Relaxed structures from a DFT study of these cases:
- Sn on Ga's site with added H near the interface of amorphous SiO2 on amorphous InGaZnO4
- Sn on Ga's site near the interface of amorphous SiO2 on amorphous InGaZnO4

They can include metastable forms and reference structures, such as a clean host or a free molecule. Learned potentials proposed many of the starting structures, and made any amorphous part.

A periodic cell (Ga19HIn20O150Si35SnZn20, charge +2), relaxed in r2SCAN:
246
Lattice="11 0 0 0 11 0 0 0 26.3236" pbc="T T T"
O 6.875 4.569 0.001
Si 9.314 10.114 0.113
O 4.722 10.301 0.103
O 7.621 9.997 0.184
O 6.715 1.919 0.41
O 9.767 0.577 0.484
O 1.544 7.493 0.502
Zn 8.836 2.176 0.574
O 4.635 3.776 0.572
Zn 0.443 5.811 0.559
Ga 6.272 0.182 0.718
O 2.14 2.525 0.721
O 2.059 10.427 0.805
In 5.398 5.828 0.907
O 9.538 6.048 0.987
O 6.615 7.515 1.164
O 9.998 9.061 1.176
Zn 3.011 3.899 1.941
In 8.614 7.601 1.875
Ga 0.913 8.763 1.856
In 1.873 1.027 2.174
O 9.072 3.253 2.165
O 1.076 4.765 2.182
O 6.049 10.834 2.491
Zn 4.607 9.418 2.631
O 4.306 5.444 2.674
Ga 10.707 3.646 2.846
O 2.717 8.487 2.806
O 10.985 7.517 3.079
O 0.721 10.28 3.141
O 6.024 2.886 3.182
O 3.496 10.971 3.306
O 0.493 2.074 3.371
Zn 7.871 2.494 3.417
O 3.169 2.585 3.435
Zn 3.676 7.032 3.716
O 8.166 8.575 3.67
Ga 5.556 4.555 3.772
Zn 7.407 10.322 3.829
O 7.018 5.673 3.906
Zn 0.831 5.946 3.851
In 5.019 1.252 3.981
Ga 2.251 9.857 4.113
O 8.554 0.862 4.224
O 5.136 8.28 4.228
O 10.372 4.569 4.489
In 10.636 0.634 4.639
Zn 6.838 7.454 4.827
In 9.977 8.204 4.768
O 2.422 6.186 4.943
Ga 2.525 2.248 5.133
In 8.414 4.966 5.33
O 6.182 10.959 5.272
O 1.733 0.602 5.405
O 4.777 4.63 5.448
O 7.291 3.199 5.627
O 2.636 9.059 5.689
O 10.489 9.886 5.776
O 4.229 1.929 5.916
O 8.612 6.979 5.861
Zn 5.046 9.391 5.905
O 0.215 7.049 6.114
In 7.894 1.235 6.334
O 10.091 1.881 6.304
O 1.848 3.592 6.274
Zn 10.847 3.673 6.278
Ga 3.151 4.99 6.255
Ga 1.938 7.547 6.47
Ga 5.642 3.529 6.71
O 6.183 7.992 6.899
In 1.968 10.519 7.226
O 9.423 4.787 7.293
O 3.183 6.462 7.404
Ga 9.979 6.655 7.463
O 4.238 10.18 7.531
Ga 4.49 1.005 7.626
O 6.117 1.864 7.62
Zn 9.95 9.875 7.631
O 8.062 10.541 7.591
O 6.489 4.926 7.745
O 3.973 3.948 7.895
Ga 7.476 8.799 7.928
Zn 5.287 6.616 8.014
O 1.611 8.63 8.164
O 2.742 1.273 8.276
Zn 10.367 1.687 8.305
O 9.194 8.134 8.305
O 8.492 2.234 8.456
Ga 2.398 3.07 8.455
O 0.29 10.994 8.452
Ga 7.95 4.044 8.564
O 0.366 6.159 8.741
O 0.566 3.247 8.795
Ga 6.861 1.441 9.37
In 2.25 6.987 9.374
O 4.356 7.628 9.504
Ga 10.761 4.694 9.633
In 4.742 9.621 9.63
O 5.058 0.696 9.686
O 6.82 9.006 9.669
Zn 4.922 4.167 9.784
O 8.919 4.93 9.92
Zn 0.887 9.646 9.914
O 6.674 3.261 9.97
O 3.194 3.079 10.252
O 3.364 5.623 10.587
O 6.163 5.911 10.58
O 2.817 10.1 10.698
In 3.113 1.123 10.839
O 7.653 0.675 10.877
In 8.356 9.639 10.894
O 10.306 10.316 10.868
Ga 7.888 5.942 11.092
O 1.312 8.013 11.078
O 0.504 4.981 11.32
Ga 4.698 6.727 11.289
O 9.765 2.525 11.444
Zn 2.369 4.264 11.521
O 8.912 7.338 11.675
Ga 10.573 0.892 11.802
In 7.745 2.638 11.791
O 1.269 1.615 11.945
O 4.672 8.481 12.078
In 0.111 6.874 12.34
O 5.765 2.639 12.462
Zn 10.746 3.757 12.61
O 7.657 4.754 12.631
In 2.567 8.947 12.637
O 3.635 1.063 12.928
O 7.613 9.501 12.913
O 4.491 5.735 13.111
H 8.454 4.919 13.181
O 9.931 0.071 13.411
O 2.107 6.877 13.417
Si 5.056 1.584 13.515
O 2.374 4.175 13.46
O 10.089 5.471 13.636
Zn 8.565 7.888 13.598
Sn 5.725 9.216 13.622
O 5.972 0.236 13.684
O 10.436 8.398 13.685
Zn 7.978 0.278 13.796
O 1.369 10.212 13.775
Si 3.029 5.628 13.921
In 1.933 1.946 13.976
O 8.236 2.181 14.011
In 5.759 4.233 13.986
O 10.893 2.687 14.176
Si 10.833 9.903 14.156
O 6.685 7.644 14.423
O 3.97 9.196 14.593
O 4.853 2.526 14.781
Si 9.496 2.567 14.999
Si 9.8 5.453 15.248
O 3.413 5.62 15.499
O 8.701 6.655 15.501
O 9.131 4.033 15.599
O 6.466 5.211 15.56
Si 7.053 6.662 15.705
O 10.339 10.015 15.707
O 2.086 1.973 15.951
O 0.126 5.689 16.1
O 9.71 1.533 16.209
Si 3.992 9.672 16.186
O 5.373 10.526 16.244
O 7.871 10.764 16.42
O 2.693 10.497 16.595
Si 9.481 0 16.662
Si 3.576 5.091 17.041
O 4.399 3.726 17.057
O 6.627 7.375 17.069
Si 6.489 0.158 17.235
Si 2.421 1.014 17.175
O 4.202 8.431 17.164
O 6.265 1.751 17.363
Si 0.587 5.511 17.645
O 2.089 4.917 17.657
Si 5.248 7.469 17.938
O 3.752 1.418 18.024
Si 4.94 2.514 17.956
O 4.452 6.078 17.987
O 1.2 0.984 18.221
O 9.878 10.769 18.193
O 0.571 7.005 18.267
O 10.56 4.556 18.456
O 6.452 10.49 18.7
Si 10.861 0.737 19.068
O 10.006 2.094 19.285
O 5.352 3.087 19.416
O 5.75 8.052 19.362
O 2.595 8.099 19.604
Si 1.141 7.39 19.722
Si 10.311 3.603 19.752
Si 5.864 9.594 19.916
O 4.333 9.957 20.307
O 3.115 4.02 20.404
O 0.235 0.055 20.468
O 0.153 8.418 20.48
O 0.646 3.517 20.645
O 1.312 6.028 20.561
Si 4.693 3.86 20.665
O 9.105 4.172 20.693
O 5.255 5.373 20.857
Si 3.317 8.832 20.867
Si 1.765 4.572 21.076
Si 0.589 9.742 21.328
O 6.723 9.796 21.254
O 2.165 9.607 21.691
O 4.038 7.671 21.754
O 4.941 3.024 22.023
Si 5.006 6.414 22.074
Si 8.812 3.997 22.278
O 6.469 6.974 22.427
O 7.523 3.065 22.517
O 1.923 4.701 22.672
O 10.82 9.824 22.722
Si 6.746 10.391 22.785
O 6.066 0.855 22.864
O 8.884 8.062 22.866
Si 6.097 2.454 22.991
O 10.152 3.441 22.989
O 8.532 5.429 23.051
O 8.325 10.63 23.104
Si 7.838 6.904 23.238
O 4.369 5.565 23.328
Si 9.426 9.499 23.42
O 6.069 9.398 23.844
Si 2.915 5.057 23.883
O 5.769 2.908 24.517
Si 10.56 3.443 24.562
O 2.348 6.346 24.706
O 0.724 2.352 24.812
O 2.961 3.699 24.786
O 7.556 6.945 24.848
O 9.699 9.465 25.005
O 2.979 0.925 25.14
O 2.824 9.093 25.066
O 10.896 4.93 25.169
O 9.117 3.176 25.303
Si 2.232 2.375 25.421
In 8.7 5.277 25.619
In 6.17 8.475 25.634
Si 2.741 7.577 25.686
Si 3.128 10.474 25.898
Si 5.94 3.235 26.088
O 4.297 7.29 26.168

A periodic cell (Ga19HIn20O150Si35SnZn20), relaxed in r2SCAN:
246
Lattice="11 0 0 0 11 0 0 0 26.3236" pbc="T T T"
O 4.77 10.303 0.016
Si 9.312 10.069 0.117
O 7.621 9.964 0.179
O 9.767 0.541 0.437
O 6.732 1.89 0.434
O 1.531 7.486 0.515
Zn 8.849 2.142 0.615
O 4.644 3.744 0.572
Zn 0.443 5.779 0.587
Ga 6.28 0.153 0.731
O 2.162 2.522 0.714
O 2.131 10.459 0.8
In 5.392 5.794 0.929
O 9.537 6.02 0.984
O 6.635 7.462 1.148
O 9.984 9.026 1.19
In 8.62 7.552 1.912
Ga 0.895 8.692 1.923
Zn 2.981 3.881 1.982
In 1.89 1.008 2.186
O 9.022 3.233 2.187
O 1.044 4.73 2.199
O 6.038 10.759 2.485
O 4.285 5.399 2.676
Zn 4.601 9.358 2.709
O 2.695 8.443 2.833
Ga 10.669 3.607 2.862
O 10.935 7.453 3.095
O 0.721 10.232 3.122
O 5.978 2.835 3.155
O 0.42 2 3.303
O 3.502 10.915 3.324
O 3.112 2.523 3.431
Zn 7.84 2.486 3.485
O 8.146 8.528 3.684
Ga 5.534 4.5 3.786
Zn 3.644 6.98 3.754
O 6.995 5.618 3.912
Zn 0.78 5.888 3.927
Zn 7.394 10.271 3.854
In 5.023 1.192 3.995
O 8.542 0.809 4.218
Ga 2.229 9.841 4.151
O 5.122 8.201 4.261
O 10.341 4.51 4.503
In 10.623 0.593 4.641
In 9.943 8.162 4.802
O 2.405 6.119 4.943
Zn 6.816 7.387 4.882
Ga 2.536 2.193 5.167
O 6.155 10.872 5.268
O 1.729 0.538 5.37
In 8.381 4.923 5.38
O 7.288 3.127 5.545
O 4.745 4.57 5.453
O 2.621 8.99 5.7
O 10.557 9.829 5.771
O 4.247 1.885 5.888
O 8.575 6.939 5.86
Zn 5.028 9.302 5.961
O 0.18 6.971 6.098
O 1.834 3.549 6.245
In 7.906 1.202 6.346
O 10.091 1.826 6.312
Zn 10.845 3.624 6.328
Ga 3.132 4.948 6.297
Ga 1.89 7.496 6.508
Ga 5.625 3.48 6.711
O 6.189 7.918 6.954
In 1.943 10.456 7.241
O 9.431 4.742 7.287
O 3.028 6.368 7.447
Ga 9.988 6.592 7.5
O 4.225 10.137 7.54
O 8.135 10.469 7.485
Ga 4.473 0.974 7.638
O 6.134 1.814 7.566
O 6.574 4.877 7.636
Zn 10.005 9.792 7.643
O 3.97 3.847 7.913
Ga 7.497 8.787 7.912
O 2.686 1.244 8.105
O 1.546 8.583 8.163
Zn 10.339 1.623 8.347
Zn 5.593 6.562 8.33
O 9.199 8.083 8.287
O 8.473 2.194 8.46
Ga 2.363 2.984 8.486
O 0.276 10.95 8.489
Ga 7.934 4.001 8.596
O 0.529 3.216 8.761
O 0.344 6.119 8.77
Ga 6.797 1.454 9.38
In 2.244 6.95 9.397
O 4.32 7.611 9.501
O 4.98 0.758 9.595
O 6.823 9.057 9.626
In 4.715 9.627 9.649
Ga 10.745 4.648 9.657
Zn 4.8 3.997 9.839
O 6.609 3.265 9.932
O 8.912 4.888 9.915
Zn 0.9 9.646 10.018
O 3.081 2.939 10.281
O 6.218 6.003 10.38
O 3.393 5.466 10.527
O 2.788 10.065 10.691
O 7.575 0.681 10.868
In 8.331 9.653 10.931
O 10.284 10.308 10.924
In 3.138 1.043 11.067
O 1.316 7.946 11.113
Ga 7.871 5.83 11.176
Ga 4.694 6.593 11.246
O 0.463 4.936 11.338
O 9.732 2.463 11.476
Zn 2.293 4.201 11.534
O 8.863 7.322 11.637
Ga 10.555 0.861 11.913
In 7.701 2.622 11.855
O 1.265 1.51 12.055
O 4.57 8.05 12.295
O 5.684 2.659 12.413
In 0.043 6.873 12.353
Zn 10.508 3.82 12.643
O 7.64 4.658 12.581
Sn 5.45 9.997 12.633
In 2.615 8.729 12.8
O 7.494 9.578 12.917
O 3.629 1.201 13.143
O 4.484 5.564 13.117
O 9.886 0.03 13.503
O 2.324 4.102 13.469
O 2.074 6.74 13.467
Zn 8.385 7.923 13.49
Si 5.067 1.794 13.661
O 10.173 5.493 13.676
O 10.271 8.348 13.725
O 1.311 10.017 13.77
O 6.018 0.508 13.95
In 6.019 4.346 13.93
Si 3.041 5.509 13.937
H 5.743 7.421 13.956
Zn 7.942 0.229 14.059
In 1.881 2.047 14.066
O 8.236 2.179 14.094
O 10.857 2.701 14.178
Si 10.781 9.819 14.189
O 6.646 7.343 14.317
O 4.111 9.441 14.361
O 4.907 2.83 14.839
Si 9.494 2.586 15.049
Si 9.797 5.48 15.244
O 3.386 5.565 15.52
O 8.677 6.652 15.528
O 9.173 4.053 15.665
O 6.459 5.119 15.748
Si 7.059 6.563 15.753
O 10.369 9.982 15.769
Si 4.074 9.753 15.957
O 2.079 2.068 16.054
O 0.101 5.755 16.136
O 9.781 1.543 16.254
O 2.772 10.571 16.447
O 5.406 10.565 16.354
O 7.919 10.816 16.443
Si 9.537 0.009 16.693
O 4.156 8.415 16.865
O 6.602 7.448 17.002
Si 3.555 5.115 17.07
Si 2.483 1.007 17.169
O 4.366 3.761 17.219
Si 6.533 0.223 17.256
O 6.311 1.821 17.371
O 2.066 4.962 17.706
Si 0.572 5.564 17.66
Si 5.176 7.57 17.788
O 3.808 1.393 18.045
Si 4.971 2.518 18
O 4.406 6.173 17.965
O 9.909 10.773 18.235
O 1.292 0.86 18.258
O 0.571 7.055 18.299
O 10.541 4.622 18.494
O 6.54 10.624 18.764
Si 10.93 0.72 19.083
O 5.646 8.197 19.213
O 10.118 2.108 19.268
O 5.399 3.024 19.489
O 2.619 8.213 19.577
Si 1.198 7.441 19.722
Si 10.331 3.624 19.751
Si 5.869 9.673 19.881
O 3.132 3.965 20.431
O 4.359 10.058 20.352
O 0.252 0.067 20.517
O 0.197 8.423 20.527
O 1.459 6.084 20.55
O 0.646 3.6 20.672
Si 4.713 3.829 20.695
O 9.092 4.115 20.699
O 5.245 5.358 20.858
Si 3.357 8.897 20.86
Si 1.81 4.608 21.075
O 6.735 9.742 21.238
Si 0.624 9.752 21.366
O 4.084 7.703 21.704
O 2.203 9.628 21.727
O 4.954 3.024 22.076
Si 5.019 6.428 22.052
Si 8.818 3.954 22.286
O 6.5 6.953 22.388
O 7.539 3.014 22.543
O 1.942 4.738 22.674
O 6.078 0.81 22.847
O 10.847 9.808 22.76
Si 6.759 10.341 22.765
O 8.917 8.018 22.856
Si 6.11 2.406 23.012
O 10.158 3.411 23.004
O 8.534 5.393 23.042
O 8.34 10.583 23.089
Si 7.851 6.874 23.226
O 4.377 5.611 23.327
Si 9.441 9.458 23.426
O 6.096 9.339 23.823
Si 2.931 5.082 23.889
O 5.787 2.841 24.541
Si 10.575 3.429 24.577
O 2.355 6.358 24.722
O 0.756 2.354 24.805
O 2.983 3.715 24.777
O 7.556 6.915 24.83
O 9.688 9.402 25.011
O 3.011 0.939 25.108
O 2.83 9.091 25.073
O 10.904 4.924 25.167
O 9.145 3.152 25.335
Si 2.264 2.383 25.42
In 8.699 5.254 25.624
In 6.174 8.453 25.642
Si 2.74 7.584 25.713
Si 3.165 10.489 25.879
Si 5.953 3.199 26.109
O 4.291 7.284 26.201
O 6.876 4.544 26.316

A periodic cell (Ga19HIn20O150Si35SnZn20), relaxed in r2SCAN:
246
Lattice="11 0 0 0 11 0 0 0 26.3236" pbc="T T T"
O 4.75 10.325 0.034
Si 9.305 10.109 0.097
O 7.613 10.005 0.17
O 9.761 0.577 0.434
O 6.713 1.926 0.409
O 1.533 7.516 0.513
Zn 8.834 2.168 0.611
O 4.63 3.786 0.566
Zn 0.453 5.814 0.568
Ga 6.267 0.191 0.726
O 2.149 2.543 0.717
O 2.107 10.47 0.815
In 5.387 5.832 0.928
O 9.551 6.061 0.983
O 6.628 7.5 1.147
O 9.986 9.06 1.161
In 8.62 7.588 1.902
Ga 0.896 8.749 1.907
Zn 2.99 3.91 1.98
O 9.023 3.31 2.139
In 1.901 1.047 2.19
O 1.065 4.782 2.181
O 6.032 10.813 2.483
O 4.277 5.451 2.676
Zn 4.604 9.413 2.702
Ga 10.667 3.674 2.83
O 2.686 8.492 2.827
O 5.96 2.889 3.136
O 10.933 7.527 3.1
O 0.707 10.277 3.147
O 0.422 2.065 3.269
O 3.506 10.957 3.347
O 3.126 2.538 3.416
Zn 7.83 2.596 3.445
O 8.127 8.567 3.655
Ga 5.542 4.555 3.78
Zn 3.643 7.032 3.752
Zn 7.441 10.34 3.801
O 6.993 5.69 3.893
Zn 0.796 5.955 3.882
In 5.031 1.249 4.026
O 8.532 0.917 4.137
Ga 2.232 9.88 4.147
O 5.102 8.273 4.264
O 10.306 4.632 4.431
In 10.611 0.655 4.591
In 9.926 8.222 4.803
Zn 6.816 7.461 4.857
O 2.384 6.21 4.956
Ga 2.511 2.216 5.149
O 6.233 10.934 5.261
O 1.681 0.569 5.407
O 4.749 4.607 5.429
In 8.356 4.994 5.391
O 7.285 3.194 5.519
O 2.558 9.061 5.712
O 10.075 10.001 5.749
O 4.182 1.847 5.925
O 8.577 6.997 5.876
Zn 5.066 9.398 5.947
O 1.774 3.636 6.061
O 10.114 1.934 6.214
Zn 10.842 3.737 6.201
O 0.184 7.135 6.153
In 7.936 1.254 6.268
Ga 3.104 4.964 6.255
Ga 1.925 7.551 6.529
Ga 5.586 3.53 6.749
O 6.192 7.986 6.901
O 9.475 4.813 7.266
In 2.056 10.537 7.288
O 3.143 6.447 7.416
O 6.146 1.864 7.526
Ga 9.989 6.68 7.52
O 4.223 10.156 7.529
O 6.57 4.924 7.636
Ga 4.553 0.956 7.724
Zn 9.902 9.978 7.677
O 3.909 3.958 7.761
O 7.891 10.668 7.795
Zn 5.326 6.525 8.034
Ga 7.436 8.812 7.975
Zn 10.502 1.783 8.221
O 1.644 8.638 8.221
O 8.593 2.213 8.32
O 9.197 8.222 8.27
O 0.316 0.04 8.376
O 2.815 1.303 8.398
Ga 7.948 3.982 8.548
Ga 2.553 3.115 8.647
O 0.704 3.3 8.822
O 0.355 6.199 8.796
Ga 7.076 1.149 9.151
In 2.309 6.979 9.43
O 4.463 7.512 9.508
O 5.194 0.587 9.621
Ga 10.784 4.697 9.663
O 6.871 8.859 9.727
O 6.778 3.067 9.825
O 8.929 4.857 9.876
In 4.83 9.516 9.881
Zn 0.977 9.613 9.934
O 3.372 3.115 10.394
Zn 5.205 3.867 10.646
O 7.786 0.49 10.748
O 2.865 10.104 10.699
O 3.241 5.714 10.81
O 10.412 10.262 10.833
In 3.172 1.103 10.873
O 6.162 5.661 10.861
In 8.499 9.426 10.899
O 1.382 8.017 11.124
O 9.829 2.415 11.342
Ga 7.955 5.66 11.288
O 0.429 4.906 11.393
Ga 4.711 6.704 11.393
In 7.795 2.428 11.572
Zn 2.279 4.253 11.604
O 8.996 7.14 11.61
Ga 10.68 0.845 11.763
O 1.35 1.609 11.888
O 4.685 8.529 12.036
O 5.795 2.661 12.283
In 0.237 6.844 12.389
Zn 10.217 3.889 12.606
O 8.059 4.311 12.61
In 2.628 8.941 12.74
O 7.778 9.343 12.85
O 3.657 1.231 12.975
O 4.662 5.958 13.25
O 9.932 0.103 13.369
O 6.018 0.227 13.351
Si 5.166 1.615 13.406
O 2.593 4.199 13.515
O 2.176 6.865 13.48
Zn 8.578 7.698 13.488
Zn 7.967 0.148 13.601
O 10.415 8.371 13.649
O 1.298 10.225 13.717
O 10.21 5.591 13.75
H 6.01 6.384 13.799
In 1.947 2.088 13.928
Sn 5.776 9.142 13.857
Si 3.199 5.674 13.967
O 10.896 2.703 14.06
Si 10.781 9.883 14.102
O 8.249 2.054 14.16
O 6.968 6.591 14.154
In 6.826 3.728 14.356
O 3.718 9.397 14.607
O 5.295 2.432 14.766
Si 9.611 2.473 14.998
Si 9.905 5.412 15.312
O 9.193 3.959 15.547
O 3.428 5.715 15.577
O 10.238 9.962 15.652
Si 7.192 6.323 15.807
O 8.818 6.524 15.823
O 2.153 2.007 15.918
O 6.633 4.864 16.023
O 9.862 1.486 16.232
O 0.253 5.506 16.154
Si 3.87 9.765 16.177
O 5.246 10.661 16.287
O 7.846 10.837 16.482
Si 9.469 10.967 16.649
O 6.53 7.411 16.781
O 2.593 10.537 16.768
O 4.37 3.731 17.04
Si 3.612 5.129 17.068
O 4.158 8.492 17.126
Si 6.435 0.225 17.225
Si 2.396 1.099 17.199
O 6.264 1.822 17.397
Si 0.637 5.435 17.71
O 2.167 4.946 17.797
Si 5.253 7.524 17.797
Si 4.923 2.556 17.965
O 4.519 6.112 17.991
O 3.721 1.482 18.077
O 1.151 1.191 18.227
O 9.933 10.733 18.171
O 0.497 6.94 18.301
O 10.607 4.46 18.5
O 6.416 10.581 18.71
Si 10.857 0.745 19.053
O 5.843 8.088 19.208
O 9.934 2.039 19.382
O 5.335 3.131 19.426
O 2.552 8.02 19.61
Si 1.084 7.345 19.739
Si 10.308 3.546 19.803
Si 5.855 9.595 19.851
O 4.306 9.89 20.239
O 0.3 0.028 20.421
O 3.103 4.052 20.466
O 0.12 8.4 20.492
O 1.224 5.993 20.605
O 0.643 3.457 20.707
Si 4.683 3.87 20.687
O 9.109 4.17 20.721
Si 3.301 8.783 20.833
O 5.279 5.365 20.885
Si 1.73 4.556 21.12
O 6.676 9.772 21.224
Si 0.594 9.726 21.31
O 4.052 7.654 21.732
O 2.166 9.559 21.681
O 4.931 3.012 22.033
Si 5.015 6.408 22.088
Si 8.802 3.988 22.3
O 6.473 6.97 22.448
O 7.513 3.054 22.532
O 1.889 4.716 22.713
O 10.816 9.843 22.699
O 8.899 8.049 22.847
Si 6.73 10.367 22.752
O 6.057 0.837 22.85
Si 6.086 2.435 22.997
O 10.138 3.429 23.012
O 8.315 10.612 23.048
O 8.524 5.421 23.066
O 4.356 5.572 23.338
Si 7.848 6.904 23.25
Si 9.422 9.497 23.395
O 6.081 9.372 23.824
Si 2.902 5.077 23.904
O 5.756 2.884 24.521
Si 10.558 3.445 24.582
O 2.345 6.371 24.722
O 0.732 2.36 24.811
O 2.964 3.717 24.794
O 7.581 6.962 24.856
O 9.681 9.467 24.979
O 2.985 0.947 25.119
O 2.815 9.113 25.072
O 10.899 4.936 25.172
O 9.124 3.177 25.33
Si 2.238 2.39 25.428
In 8.697 5.276 25.642
In 6.171 8.487 25.642
Si 2.736 7.603 25.707
Si 3.145 10.501 25.891
Si 5.932 3.238 26.091
O 4.29 7.309 26.182
O 6.857 4.582 26.296

A periodic cell (Ga19HIn20O150Si35SnZn20, charge -2), relaxed in r2SCAN:
246
Lattice="11 0 0 0 11 0 0 0 26.3236" pbc="T T T"
O 6.846 4.573 0.002
O 4.749 10.347 -0.001
O 7.615 10.008 0.136
Si 9.304 10.08 0.101
O 9.775 0.558 0.37
O 6.723 1.916 0.384
O 1.515 7.517 0.489
Zn 8.838 2.141 0.613
O 4.611 3.752 0.564
Zn 0.462 5.802 0.583
Ga 6.267 0.184 0.714
O 2.116 2.543 0.705
O 2.103 10.492 0.78
In 5.375 5.832 0.963
O 9.572 6.03 1.031
O 6.665 7.476 1.142
O 9.962 9.049 1.188
Ga 0.861 8.724 1.924
Zn 2.964 3.912 1.979
In 8.636 7.55 1.986
In 1.869 1.038 2.186
O 9.008 3.265 2.155
O 1.047 4.766 2.194
O 6.037 10.812 2.468
O 4.243 5.425 2.683
Zn 4.597 9.398 2.673
O 2.633 8.476 2.817
Ga 10.649 3.656 2.851
O 5.973 2.898 3.14
O 10.895 7.5 3.11
O 0.694 10.285 3.117
O 0.406 2.052 3.295
O 3.491 10.945 3.297
O 3.108 2.552 3.42
Zn 7.83 2.536 3.483
Zn 3.614 7.025 3.726
O 8.13 8.574 3.733
Ga 5.532 4.56 3.785
O 6.993 5.688 3.912
Zn 0.763 5.934 3.91
Zn 7.374 10.322 3.855
In 5.003 1.251 3.978
Ga 2.215 9.877 4.129
O 8.528 0.859 4.215
O 5.082 8.251 4.216
O 10.32 4.572 4.49
In 10.609 0.638 4.634
In 9.932 8.207 4.849
O 2.375 6.186 4.949
Zn 6.787 7.45 4.874
Ga 2.518 2.253 5.156
O 6.123 10.935 5.259
O 1.726 0.595 5.361
O 4.735 4.625 5.449
In 8.36 4.982 5.399
O 7.253 3.175 5.569
O 2.62 9.05 5.69
O 10.575 9.884 5.797
O 4.223 1.94 5.903
O 8.573 6.995 5.945
Zn 4.979 9.376 5.91
O 1.814 3.605 6.237
O 0.181 7.028 6.156
In 7.887 1.244 6.341
O 10.087 1.885 6.293
Zn 10.826 3.687 6.298
Ga 3.111 4.99 6.269
Ga 1.904 7.554 6.5
Ga 5.598 3.511 6.713
O 6.134 7.966 6.861
In 1.922 10.524 7.222
O 9.419 4.786 7.322
O 3.121 6.444 7.416
Ga 9.961 6.654 7.539
O 4.194 10.167 7.541
O 8.063 10.496 7.5
Ga 4.456 0.987 7.636
O 6.092 1.832 7.595
Zn 9.941 9.873 7.638
O 6.519 4.923 7.657
O 3.958 3.947 7.914
Ga 7.441 8.777 7.88
Zn 5.314 6.577 8.044
O 2.706 1.295 8.195
O 1.588 8.629 8.179
Zn 10.35 1.705 8.315
O 8.466 2.232 8.417
O 9.169 8.155 8.361
O 0.26 0.009 8.455
Ga 2.396 3.061 8.526
Ga 7.923 4.049 8.589
O 0.555 3.256 8.802
O 0.33 6.163 8.811
Ga 6.81 1.44 9.354
In 2.244 6.969 9.401
O 4.348 7.588 9.463
O 6.772 9.031 9.604
O 5.016 0.693 9.678
Ga 10.728 4.675 9.679
In 4.68 9.596 9.657
O 6.627 3.256 9.91
Zn 4.891 4.194 9.852
Zn 0.916 9.671 9.928
O 8.891 4.883 9.964
O 3.188 3.061 10.295
O 6.164 5.894 10.544
O 3.356 5.612 10.634
In 8.392 9.633 10.737
O 2.767 10.161 10.682
O 7.681 0.671 10.791
O 10.341 10.308 10.889
In 3.221 1.134 10.996
O 1.32 8.003 11.097
Ga 7.854 5.812 11.276
Ga 4.723 6.727 11.308
O 0.484 4.925 11.363
O 9.77 2.476 11.458
Zn 2.331 4.25 11.564
In 7.725 2.631 11.745
O 8.979 7.207 11.716
Ga 10.619 0.877 11.825
O 4.52 8.54 11.947
O 1.314 1.582 11.978
O 5.725 2.439 12.329
In 0.121 6.839 12.349
O 7.661 4.556 12.631
Zn 10.493 3.821 12.656
In 2.563 8.924 12.652
O 7.724 9.513 12.726
H 6.395 7.318 12.83
O 3.643 1.087 13.112
O 4.504 5.668 13.113
O 2.139 6.835 13.44
O 10.016 0.064 13.453
Si 5.167 1.501 13.548
O 2.406 4.136 13.514
Zn 8.617 7.93 13.539
Sn 5.874 8.932 13.479
O 5.968 0.063 13.648
Zn 7.972 0.212 13.623
O 10.195 5.481 13.715
O 10.491 8.382 13.705
In 5.991 4.263 13.902
Si 3.07 5.591 13.94
O 1.438 10.163 13.86
In 1.906 2.002 13.988
O 8.244 2.05 14.045
O 10.877 2.678 14.185
Si 10.886 9.877 14.182
O 4.155 9.07 14.6
O 5.236 2.524 14.785
Si 9.487 2.486 15.006
O 7.18 8.211 14.953
Si 9.848 5.353 15.283
O 6.401 5.61 15.353
O 3.401 5.619 15.54
O 9.104 3.952 15.605
O 10.389 9.968 15.74
O 8.877 6.555 15.767
Si 7.265 6.829 15.847
O 2.182 1.909 15.963
O 0.231 5.455 16.109
Si 4.166 9.632 16.138
O 9.774 1.488 16.248
O 5.412 10.65 16.275
O 2.831 10.408 16.601
O 7.938 10.727 16.576
Si 9.54 10.953 16.689
O 4.516 3.738 17.048
Si 3.647 5.084 17.05
Si 2.541 0.927 17.151
O 4.462 8.436 17.166
Si 6.544 0.165 17.284
O 6.835 7.199 17.362
O 6.385 1.768 17.465
Si 0.674 5.413 17.643
O 2.185 4.847 17.734
O 3.842 1.41 18.014
Si 5.02 2.514 17.953
O 4.475 6.079 18.036
Si 5.375 7.413 18.012
O 1.341 0.881 18.238
O 0.628 6.937 18.22
O 10 10.698 18.212
O 10.638 4.508 18.504
O 6.422 10.474 18.746
Si 10.984 0.669 19.054
O 10.134 2.028 19.274
O 5.367 3.087 19.436
O 5.741 8.024 19.479
O 2.609 8.09 19.584
Si 1.161 7.363 19.674
Si 10.371 3.535 19.765
Si 5.858 9.583 19.959
O 3.132 4.023 20.444
O 0.16 8.39 20.428
O 4.329 9.94 20.383
O 0.325 0.023 20.485
O 1.322 6.019 20.547
O 0.672 3.496 20.713
Si 4.708 3.835 20.687
O 9.111 4.05 20.66
O 5.299 5.333 20.896
Si 3.321 8.781 20.876
Si 1.779 4.58 21.099
Si 0.601 9.683 21.323
O 6.74 9.815 21.279
O 2.16 9.508 21.727
O 4.011 7.601 21.754
O 4.934 2.972 22.031
Si 5.02 6.385 22.095
Si 8.803 3.958 22.25
O 6.461 6.986 22.437
O 7.513 3.033 22.51
O 1.923 4.754 22.686
O 10.81 9.776 22.702
O 8.878 8.045 22.827
Si 6.759 10.372 22.819
O 6.072 0.833 22.921
O 8.525 5.424 22.91
Si 6.092 2.433 23.018
O 10.13 3.423 22.995
O 8.342 10.615 23.13
Si 7.85 6.872 23.217
O 4.385 5.542 23.348
Si 9.425 9.459 23.426
O 6.092 9.348 23.841
Si 2.914 5.088 23.907
O 5.761 2.923 24.519
Si 10.545 3.455 24.571
O 2.359 6.395 24.693
O 0.723 2.37 24.782
O 2.946 3.725 24.784
O 7.599 6.894 24.821
O 9.703 9.387 25.002
O 2.978 0.962 25.084
O 2.816 9.122 25.055
O 10.89 4.946 25.151
O 9.12 3.177 25.329
Si 2.223 2.393 25.42
In 8.692 5.266 25.711
Si 2.733 7.617 25.704
In 6.188 8.456 25.661
Si 3.146 10.518 25.872
Si 5.925 3.234 26.106
O 4.281 7.313 26.192
